Relaxed structures: Fm-3m Rb2Te(111) on P42/nmc HfO2(101)

2 cells of Rb2Te(111) on 3 of HfO2(101), with [10-1] along [10-1]; the film is strained by +4.4% and +2.9% in the plane and −2.8% along its normal. The learned potential PET-MAD placed the film on the substrate, for up to three pairs of terminations. DFT then relaxed up to 6 Å on each side of the interface, with the rest of the substrate held and the rest of the film rigid, and the same atoms of each slab alone.

The interface (42 Hf, 84 O, 16 Rb and 8 Te atoms), relaxed in r2SCAN+rVV10:
150
Lattice="0 6.265 0 -10.6927 0 0 0 0 50.4" pbc="T T F"
O -8.926 5.683 6.533
O -5.362 5.683 6.533
O -1.798 5.683 6.533
O -7.128 2.238 6.736
O -3.564 2.238 6.736
O 0 2.238 6.736
Hf -8.917 1.302 7.367
Hf -5.352 1.302 7.367
Hf -1.788 1.302 7.367
Hf -10.681 4.524 7.464
Hf -7.116 4.524 7.464
Hf -3.552 4.524 7.464
O -8.907 3.644 8.048
O -5.343 3.644 8.048
O -1.778 3.644 8.048
O -7.134 0.114 8.293
O -3.57 0.114 8.293
O -0.006 0.114 8.293
O -8.915 1.509 9.435
O -5.35 1.509 9.435
O -1.786 1.509 9.435
O -10.691 4.261 9.698
O -7.126 4.261 9.698
O -3.562 4.261 9.698
Hf -10.692 0.277 10.337
Hf -7.127 0.277 10.337
Hf -3.563 0.277 10.337
Hf -8.911 3.38 10.293
Hf -5.347 3.38 10.293
Hf -1.783 3.38 10.293
O -8.91 5.679 10.921
O -5.346 5.679 10.921
O -1.782 5.679 10.921
O -7.128 2.149 11.188
O -3.564 2.149 11.188
O 0 2.149 11.188
O -8.911 3.565 12.378
O -5.346 3.565 12.378
O -1.782 3.565 12.378
O -7.128 0.022 12.662
O -3.564 0.022 12.662
O 0 0.022 12.662
Hf -7.128 2.3 13.252
Hf -3.564 2.3 13.252
Hf 0 2.3 13.252
Hf -8.911 5.433 13.252
Hf -5.346 5.433 13.252
Hf -1.782 5.433 13.252
O -8.911 1.446 13.843
O -5.346 1.446 13.843
O -1.782 1.446 13.843
O -7.128 4.168 14.127
O -3.564 4.168 14.127
O 0 4.168 14.127
O -8.911 5.593 15.309
O -5.346 5.593 15.309
O -1.782 5.593 15.309
O -7.128 2.05 15.593
O -3.564 2.05 15.593
O 0 2.05 15.593
Hf -8.911 1.196 16.184
Hf -5.346 1.196 16.184
Hf -1.782 1.196 16.184
Hf -7.128 4.328 16.184
Hf -3.564 4.328 16.184
Hf 0 4.328 16.184
O -8.911 3.474 16.774
O -5.346 3.474 16.774
O -1.782 3.474 16.774
O -7.128 6.196 17.059
O -3.564 6.196 17.059
O 0 6.196 17.059
O -8.911 1.356 18.24
O -5.346 1.356 18.24
O -1.782 1.356 18.24
O -7.128 4.077 18.524
O -3.564 4.077 18.524
O 0 4.077 18.524
Hf -7.128 0.091 19.115
Hf -3.564 0.091 19.115
Hf 0 0.091 19.115
Hf -8.911 3.223 19.115
Hf -5.346 3.223 19.115
Hf -1.782 3.223 19.115
O -8.911 5.502 19.706
O -5.346 5.502 19.706
O -1.782 5.502 19.706
O -7.128 1.959 19.99
O -3.564 1.959 19.99
O 0 1.959 19.99
O -8.879 3.348 21.194
O -5.387 3.388 21.192
O -1.856 3.432 21.156
O -10.619 6.062 21.443
O -3.618 6.07 21.44
O -7.117 6.141 21.523
Hf -3.452 2.173 22.029
Hf -8.872 5.207 22.025
Hf -1.784 5.321 22.049
Hf -7.118 2.136 22.101
Hf -0.002 2.078 22.052
Hf -5.346 5.219 22.084
O -1.751 1.171 22.272
O -5.26 1.331 22.691
O -8.923 1.294 22.764
O -0.112 3.956 22.882
O -7.154 3.964 23.021
O -3.577 4.044 22.967
O -9.017 5.341 24.045
O -5.446 5.441 24.148
O -1.788 5.527 24.153
O -3.264 1.849 24.283
O -7.073 1.775 24.4
O -0.186 1.818 24.398
Hf -5.112 1.134 24.742
Hf -8.902 0.947 24.913
Hf -0.039 4.156 24.878
Hf -3.522 4.249 24.985
Hf -7.186 4.18 25.125
Hf -1.691 0.904 25.451
O -9.006 3.176 25.567
O -5.219 3.197 25.552
O -1.789 3.454 25.813
O -10.642 5.986 25.935
O -3.701 6.128 25.888
O -7.499 5.981 25.971
Rb -5.485 0.495 28.086
Rb -10.632 4.061 28.175
Te -1.791 0.966 28.541
Te -7.092 3.639 28.659
Rb -8.883 0.651 29.481
Rb -3.572 3.929 29.498
Rb -1.786 0.736 32.11
Rb -7.132 3.869 32.11
Te -8.908 0.737 33.246
Te -3.562 3.869 33.246
Rb -5.342 0.737 34.384
Rb -10.688 3.869 34.384
Rb -8.914 0.736 36.872
Rb -3.568 3.869 36.872
Te -5.344 0.737 38.008
Te -10.69 3.869 38.008
Rb -1.778 0.737 39.146
Rb -7.124 3.869 39.146
Rb -5.343 0.744 41.627
Rb -10.689 3.877 41.627
Te -1.783 0.736 42.807
Te -7.129 3.868 42.807
Rb -8.909 0.738 43.87
Rb -3.563 3.871 43.87

The strained slab of Fm-3m Rb2Te(111) alone (16 Rb and 8 Te atoms), relaxed in r2SCAN+rVV10:
24
Lattice="0 6.265 0 -10.6927 0 0 0 0 30.24" pbc="T T F"
Rb -5.336 0.772 6.889
Rb -10.677 3.909 6.892
Te -1.772 0.768 7.938
Te -7.114 3.909 7.938
Rb -8.886 0.778 9.104
Rb -3.538 3.905 9.106
Rb -1.788 0.747 11.59
Rb -7.134 3.879 11.59
Te -8.911 0.747 12.726
Te -3.564 3.88 12.726
Rb -5.344 0.748 13.865
Rb -10.691 3.88 13.865
Rb -8.916 0.747 16.353
Rb -3.57 3.879 16.353
Te -5.347 0.747 17.489
Te 0 3.88 17.489
Rb -1.78 0.748 18.627
Rb -7.127 3.88 18.627
Rb -5.345 0.755 21.107
Rb 0.001 3.887 21.107
Te -1.785 0.746 22.288
Te -7.132 3.879 22.288
Rb -8.912 0.749 23.351
Rb -3.566 3.881 23.351
